Relaxed structures: Fm-3m PbS(100) on Pm-3m BaZrO3(100)

5 cells of PbS(100) on 5 of BaZrO3(100), with [03-1] along [012]; the film is strained by −0.2% and −0.2% in the plane and +0.3% along its normal. The learned potential PET-MAD placed the film on the substrate, for up to three pairs of terminations. DFT then relaxed up to 6 Å on each side of the interface, with the rest of the substrate held and the rest of the film rigid, and the same atoms of each slab alone.

The interface (25 Ba, 75 O, 40 Pb, 40 S and 25 Zr atoms), relaxed in r2SCAN+rVV10:
205
Lattice="4.1947 8.3894 0 -8.3894 4.1947 0 0 0 56" pbc="T T F"
O -2.106 2.092 6.789
O -6.301 6.287 6.789
O -2.106 6.287 6.789
O 2.089 6.287 6.789
O -2.106 10.481 6.789
Ba -8.383 4.197 6.939
Ba -4.188 4.197 6.939
Ba 0.007 4.197 6.939
Ba -4.188 8.392 6.939
Ba 0.007 8.392 6.939
Zr -2.097 2.097 8.83
Zr -6.291 6.291 8.83
Zr -2.097 6.291 8.83
Zr 2.098 6.291 8.83
Zr -2.097 10.486 8.83
O -0.001 2.091 8.856
O -6.294 4.192 8.856
O -2.1 4.192 8.856
O 2.095 4.192 8.856
O -4.196 6.285 8.856
O -0.001 6.285 8.856
O -2.1 8.387 8.856
O 2.095 8.387 8.856
O -4.196 10.48 8.856
O -0.001 10.48 8.856
Ba 0 -0.001 11.003
O -2.098 2.096 10.981
Ba -4.195 4.194 11.003
Ba 0 4.194 11.003
O -6.293 6.29 10.981
O -2.098 6.29 10.981
O 2.097 6.29 10.981
Ba -4.194 8.389 11.003
Ba 0 8.389 11.003
O -2.098 10.485 10.981
O -4.195 2.097 13.07
Zr -2.097 2.097 13.07
O 0 2.097 13.07
O -6.292 4.195 13.07
O -2.097 4.195 13.07
O 2.097 4.195 13.07
Zr -6.292 6.292 13.07
O -4.195 6.292 13.07
Zr -2.097 6.292 13.07
O 0 6.292 13.07
Zr 2.097 6.292 13.07
O -2.097 8.389 13.07
O 2.097 8.389 13.07
O -4.195 10.487 13.07
Zr -2.097 10.487 13.07
Ba 0 0 15.168
O -2.097 2.097 15.168
Ba -4.195 4.195 15.168
Ba 0 4.195 15.168
O -6.292 6.292 15.168
O -2.097 6.292 15.168
O 2.097 6.292 15.168
Ba -4.195 8.389 15.168
Ba 0 8.389 15.168
O -2.097 10.487 15.168
O -4.195 2.097 17.265
Zr -2.097 2.097 17.265
O 0 2.097 17.265
O -6.292 4.195 17.265
O -2.097 4.195 17.265
O 2.097 4.195 17.265
Zr -6.292 6.292 17.265
O -4.195 6.292 17.265
Zr -2.097 6.292 17.265
O 0 6.292 17.265
Zr 2.097 6.292 17.265
O -2.097 8.389 17.265
O 2.097 8.389 17.265
O -4.195 10.487 17.265
Zr -2.097 10.487 17.265
Ba 0 0 19.362
O -2.097 2.097 19.362
Ba -4.195 4.195 19.362
Ba 0 4.195 19.362
O -6.292 6.292 19.362
O -2.097 6.292 19.362
O 2.097 6.292 19.362
Ba -4.195 8.389 19.362
Ba 0 8.389 19.362
O -2.097 10.487 19.362
O -4.207 2.105 21.447
Zr -2.098 2.098 21.412
O 0.014 2.088 21.44
O -2.089 4.208 21.443
O 2.092 4.193 21.418
O -4.194 6.285 21.418
O -2.091 8.39 21.416
O 2.088 8.376 21.444
O -4.196 10.493 21.416
O -6.291 4.195 21.504
Zr -6.286 6.304 21.451
Zr -2.11 6.3 21.451
O 0 6.291 21.503
Zr 2.109 6.285 21.453
Zr -2.106 10.475 21.452
O -2.085 2.097 23.445
Ba -4.216 4.235 23.574
Ba 0.037 4.213 23.576
O 2.196 6.19 23.597
O -6.194 6.391 23.599
O -2.196 6.394 23.597
Ba -0.039 8.369 23.573
O -2.202 10.388 23.596
Ba -4.178 12.548 23.575
Ba -4.197 8.39 23.744
O -4.172 2.105 25.315
O -0.025 2.091 25.339
O -2.092 4.172 25.326
O 2.088 8.413 25.326
Zr -2.102 2.098 25.391
O -6.291 4.195 25.497
O 0.001 6.291 25.497
Zr -2.076 6.196 25.61
Zr -6.391 6.272 25.614
Zr 2.078 6.389 25.613
Zr -2.004 10.507 25.61
O 2.03 4.203 25.805
O -4.201 6.219 25.808
O -2.023 8.381 25.8
O -4.185 10.556 25.797
Pb 1.304 4.475 28.332
Pb -4.461 5.468 28.318
Pb -1.258 8.107 28.319
S -0.9 10.862 28.348
Pb -3.898 11.296 28.332
S -1.702 5.096 28.356
S -7.467 5.903 28.363
S 1.729 7.47 28.353
Pb -2.053 2.099 28.584
S -4.18 8.382 28.562
S -2.076 2.093 31.182
S 1.26 4.602 31.338
Pb -1.648 5.122 31.311
S -4.587 5.431 31.336
Pb -7.439 5.855 31.318
Pb 1.681 7.456 31.313
S -1.223 7.975 31.331
Pb -4.176 8.383 31.317
Pb -0.909 10.915 31.305
S -3.765 11.338 31.333
Pb -2.079 2.092 34.331
S -5.015 2.512 34.331
Pb 1.277 4.609 34.331
S -1.66 5.029 34.331
Pb -4.596 5.448 34.331
S -7.532 5.868 34.331
S 1.696 7.546 34.331
Pb -1.24 7.965 34.331
S -4.176 8.385 34.331
Pb -3.757 11.321 34.331
S -2.079 2.092 37.312
Pb -5.015 2.512 37.312
S 1.277 4.609 37.312
Pb -1.66 5.029 37.312
S -4.596 5.448 37.312
Pb -7.532 5.868 37.312
Pb 1.696 7.546 37.312
S -1.24 7.965 37.312
Pb -4.176 8.385 37.312
S -3.757 11.321 37.312
Pb -2.079 2.092 40.292
S -5.015 2.512 40.292
Pb 1.277 4.609 40.292
S -1.66 5.029 40.292
Pb -4.596 5.448 40.292
S -7.532 5.868 40.292
S 1.696 7.546 40.292
Pb -1.24 7.965 40.292
S -4.176 8.385 40.292
Pb -3.757 11.321 40.292
S -2.079 2.092 43.273
Pb -5.015 2.512 43.273
S 1.277 4.609 43.273
Pb -1.66 5.029 43.273
S -4.596 5.448 43.273
Pb -7.532 5.868 43.273
Pb 1.696 7.546 43.273
S -1.24 7.965 43.273
Pb -4.176 8.385 43.273
S -3.757 11.321 43.273
Pb -2.076 2.09 46.383
S -5.01 2.508 46.426
Pb 1.28 4.607 46.383
S -1.654 5.024 46.426
Pb -4.593 5.446 46.383
S -7.527 5.863 46.426
S 1.702 7.541 46.426
Pb -1.237 7.963 46.383
S -4.171 8.38 46.426
Pb -3.754 11.319 46.383
S -2.07 2.088 49.157
S 1.286 4.605 49.157
Pb -1.657 5.02 49.206
S -4.587 5.444 49.157
Pb -7.53 5.859 49.206
Pb 1.698 7.537 49.206
S -1.231 7.961 49.157
Pb -4.174 8.376 49.206
Pb -0.819 10.893 49.206
S -3.748 11.317 49.157

The strained slab of Fm-3m PbS(100) alone (40 Pb and 40 S atoms), relaxed in r2SCAN+rVV10:
80
Lattice="4.1947 8.3894 0 -8.3894 4.1947 0 0 0 34.56" pbc="T T F"
Pb -2.083 2.084 6.876
S -5.011 2.513 6.924
Pb 1.272 4.601 6.876
S -1.655 5.03 6.924
Pb -4.6 5.439 6.876
S -7.527 5.869 6.924
S 1.701 7.547 6.924
Pb -1.244 7.956 6.876
S -4.172 8.386 6.924
Pb -3.761 11.312 6.876
S -2.076 2.091 9.654
Pb -5.015 2.512 9.697
S 1.28 4.608 9.654
Pb -1.659 5.029 9.697
S -4.593 5.447 9.654
Pb -7.532 5.868 9.697
Pb 1.696 7.546 9.697
S -1.237 7.964 9.654
Pb -4.176 8.385 9.697
S -3.754 11.32 9.654
Pb -2.083 2.095 12.809
S -5.019 2.514 12.809
Pb 1.273 4.612 12.809
S -1.664 5.031 12.809
Pb -4.6 5.451 12.809
S -7.536 5.87 12.809
S 1.692 7.548 12.809
Pb -1.244 7.967 12.809
S -4.18 8.387 12.809
Pb -3.761 11.323 12.809
S -2.083 2.095 15.79
Pb -5.019 2.514 15.79
S 1.273 4.612 15.79
Pb -1.664 5.031 15.79
S -4.6 5.451 15.79
Pb -7.536 5.87 15.79
Pb 1.692 7.548 15.79
S -1.244 7.967 15.79
Pb -4.18 8.387 15.79
S -3.761 11.323 15.79
Pb -2.083 2.095 18.77
S -5.019 2.514 18.77
Pb 1.273 4.612 18.77
S -1.664 5.031 18.77
Pb -4.6 5.451 18.77
S -7.536 5.87 18.77
S 1.692 7.548 18.77
Pb -1.244 7.967 18.77
S -4.18 8.387 18.77
Pb -3.761 11.323 18.77
S -2.083 2.095 21.751
Pb -5.019 2.514 21.751
S 1.273 4.612 21.751
Pb -1.664 5.031 21.751
S -4.6 5.451 21.751
Pb -7.536 5.87 21.751
Pb 1.692 7.548 21.751
S -1.244 7.967 21.751
Pb -4.18 8.387 21.751
S -3.761 11.323 21.751
Pb -2.08 2.092 24.861
S -5.014 2.51 24.904
Pb 1.276 4.609 24.861
S -1.658 5.027 24.904
Pb -4.597 5.448 24.861
S -7.531 5.866 24.904
S 1.698 7.544 24.904
Pb -1.241 7.965 24.861
S -4.175 8.383 24.904
Pb -3.758 11.321 24.861
S -2.074 2.091 27.634
S 1.282 4.607 27.634
S -4.591 5.446 27.634
S -1.235 7.963 27.634
S -3.752 11.319 27.634
Pb -1.661 5.022 27.684
Pb -7.534 5.861 27.684
Pb 1.694 7.539 27.684
Pb -4.178 8.378 27.684
Pb -0.823 10.895 27.684

The interface (25 Ba, 75 O, 40 Pb, 40 S and 25 Zr atoms), relaxed in r2SCAN+rVV10:
205
Lattice="4.1947 8.3894 0 -8.3894 4.1947 0 0 0 56" pbc="T T F"
Zr -2.099 2.093 6.729
O 0.002 2.095 6.701
O -6.289 4.192 6.702
O -2.094 4.192 6.702
Zr -6.294 6.288 6.729
O -4.192 6.289 6.701
Zr -2.099 6.288 6.729
O 0.002 6.289 6.701
Zr 2.096 6.288 6.729
O -6.289 8.387 6.702
O -2.094 8.387 6.702
O 2.101 8.387 6.702
O -4.192 10.484 6.701
Zr -2.099 10.483 6.729
O 0.002 10.484 6.701
Ba -4.197 4.192 8.636
Ba -0.002 4.192 8.636
Ba -4.197 8.387 8.636
Ba -0.002 8.387 8.636
Ba 4.193 8.387 8.636
O -2.095 2.096 8.711
O -6.29 6.29 8.711
O -2.095 6.29 8.711
O 2.1 6.291 8.711
O -2.095 10.485 8.711
Zr -2.1 2.096 10.831
O 0.001 2.095 10.822
O -6.289 4.194 10.823
O -2.094 4.194 10.823
Zr -6.294 6.291 10.831
O -4.193 6.289 10.822
Zr -2.1 6.291 10.831
O 0.001 6.289 10.822
Zr 2.095 6.291 10.831
O -6.289 8.388 10.823
O -2.094 8.388 10.823
O 2.1 8.388 10.823
O -4.193 10.484 10.822
Zr -2.1 10.486 10.831
O 0.001 10.484 10.822
Ba 0 0 12.906
O -2.097 2.097 12.906
Ba -4.195 4.195 12.906
Ba 0 4.195 12.906
O -6.292 6.292 12.906
O -2.097 6.292 12.906
O 2.097 6.292 12.906
Ba -4.195 8.389 12.906
Ba 0 8.389 12.906
O -2.097 10.487 12.906
O -4.195 2.097 15.004
Zr -2.097 2.097 15.004
O 0 2.097 15.004
O -6.292 4.195 15.004
O -2.097 4.195 15.004
O 2.097 4.195 15.004
Zr -6.292 6.292 15.004
O -4.195 6.292 15.004
Zr -2.097 6.292 15.004
O 0 6.292 15.004
Zr 2.097 6.292 15.004
O -2.097 8.389 15.004
O 2.097 8.389 15.004
O -4.195 10.487 15.004
Zr -2.097 10.487 15.004
Ba 0 0 17.101
O -2.097 2.097 17.101
Ba -4.195 4.195 17.101
Ba 0 4.195 17.101
O -6.292 6.292 17.101
O -2.097 6.292 17.101
O 2.097 6.292 17.101
Ba -4.195 8.389 17.101
Ba 0 8.389 17.101
O -2.097 10.487 17.101
O -4.195 2.097 19.199
Zr -2.097 2.097 19.199
O 0 2.097 19.199
O -6.292 4.195 19.199
O -2.097 4.195 19.199
O 2.097 4.195 19.199
Zr -6.292 6.292 19.199
O -4.195 6.292 19.199
Zr -2.097 6.292 19.199
O 0 6.292 19.199
Zr 2.097 6.292 19.199
O -2.097 8.389 19.199
O 2.097 8.389 19.199
O -4.195 10.487 19.199
Zr -2.097 10.487 19.199
O -2.061 2.127 21.279
Ba -4.17 4.176 21.265
Ba -0.026 4.215 21.266
O -2.132 6.259 21.275
O 2.131 6.26 21.277
Ba -4.176 8.414 21.265
Ba -0.002 8.389 21.271
Ba 4.176 8.364 21.265
O -2.126 10.525 21.276
O -6.292 6.289 21.356
O -4.209 2.118 23.301
O 0.017 6.276 23.293
O -2.115 8.375 23.286
O 2.117 8.405 23.31
Zr -2.118 2.092 23.428
O -2.094 4.196 23.373
Zr -6.29 6.292 23.426
Zr -2.08 6.301 23.426
Zr 2.089 6.309 23.426
O -4.194 10.488 23.372
Zr -2.091 10.466 23.426
O 0.012 2.102 23.525
O -6.3 4.205 23.524
O -4.206 6.282 23.517
O -6.286 8.377 23.515
Ba -4.148 4.197 25.345
Ba -0.057 4.185 25.345
Ba -4.208 8.452 25.348
Ba -4.193 12.539 25.342
O -2.296 2.14 25.444
O -1.886 6.275 25.432
O 2.132 6.48 25.438
Ba -0.001 8.382 25.377
O -2.124 10.272 25.437
O -6.28 6.29 25.686
Pb -6.239 6.274 27.989
S -0.706 2.537 28.479
Pb -3.477 2.808 28.549
S -6.686 3.376 28.482
S -3.318 5.778 28.489
S -5.732 9.153 28.488
Pb -0.536 5.54 28.585
Pb 2.909 7.735 28.582
S 0.08 8.361 28.609
Pb -2.752 8.989 28.555
Pb -0.67 2.476 31.327
S -3.666 2.895 31.308
Pb -6.611 3.414 31.316
S -0.358 5.433 31.318
Pb -3.365 5.854 31.316
S 3.01 7.919 31.32
S -2.843 8.804 31.306
Pb -5.797 9.109 31.328
S -6.211 6.264 31.453
Pb 0.079 8.368 31.474
S -0.753 2.487 34.41
Pb -3.689 2.906 34.41
S -6.625 3.326 34.41
Pb -0.333 5.423 34.41
S -3.27 5.842 34.41
Pb -6.206 6.262 34.41
Pb 3.023 7.94 34.41
S 0.086 8.359 34.41
Pb -2.85 8.779 34.41
S -5.786 9.198 34.41
Pb -0.753 2.487 37.391
S -3.689 2.906 37.391
Pb -6.625 3.326 37.391
S -0.333 5.423 37.391
Pb -3.27 5.842 37.391
S -6.206 6.262 37.391
S 3.023 7.94 37.391
Pb 0.086 8.359 37.391
S -2.85 8.779 37.391
Pb -5.786 9.198 37.391
S -0.753 2.487 40.371
Pb -3.689 2.906 40.371
S -6.625 3.326 40.371
Pb -0.333 5.423 40.371
S -3.27 5.842 40.371
Pb -6.206 6.262 40.371
Pb 3.023 7.94 40.371
S 0.086 8.359 40.371
Pb -2.85 8.779 40.371
S -5.786 9.198 40.371
Pb -0.753 2.487 43.352
S -3.689 2.906 43.352
Pb -6.625 3.326 43.352
S -0.333 5.423 43.352
Pb -3.27 5.842 43.352
S -6.206 6.262 43.352
S 3.023 7.94 43.352
Pb 0.086 8.359 43.352
S -2.85 8.779 43.352
Pb -5.786 9.198 43.352
S -0.747 2.482 46.505
Pb -3.686 2.904 46.462
S -6.62 3.321 46.505
Pb -0.33 5.421 46.462
S -3.264 5.838 46.505
Pb -6.203 6.26 46.462
Pb 3.026 7.937 46.462
S 0.092 8.355 46.505
Pb -2.847 8.776 46.462
S -5.781 9.194 46.505
S -3.68 2.902 49.235
S -0.324 5.419 49.235
S -6.197 6.258 49.235
S 3.032 7.936 49.235
S -2.841 8.775 49.235
Pb -0.751 2.478 49.285
Pb -6.623 3.317 49.285
Pb -3.267 5.834 49.285
Pb 0.089 8.351 49.285
Pb -5.784 9.19 49.285
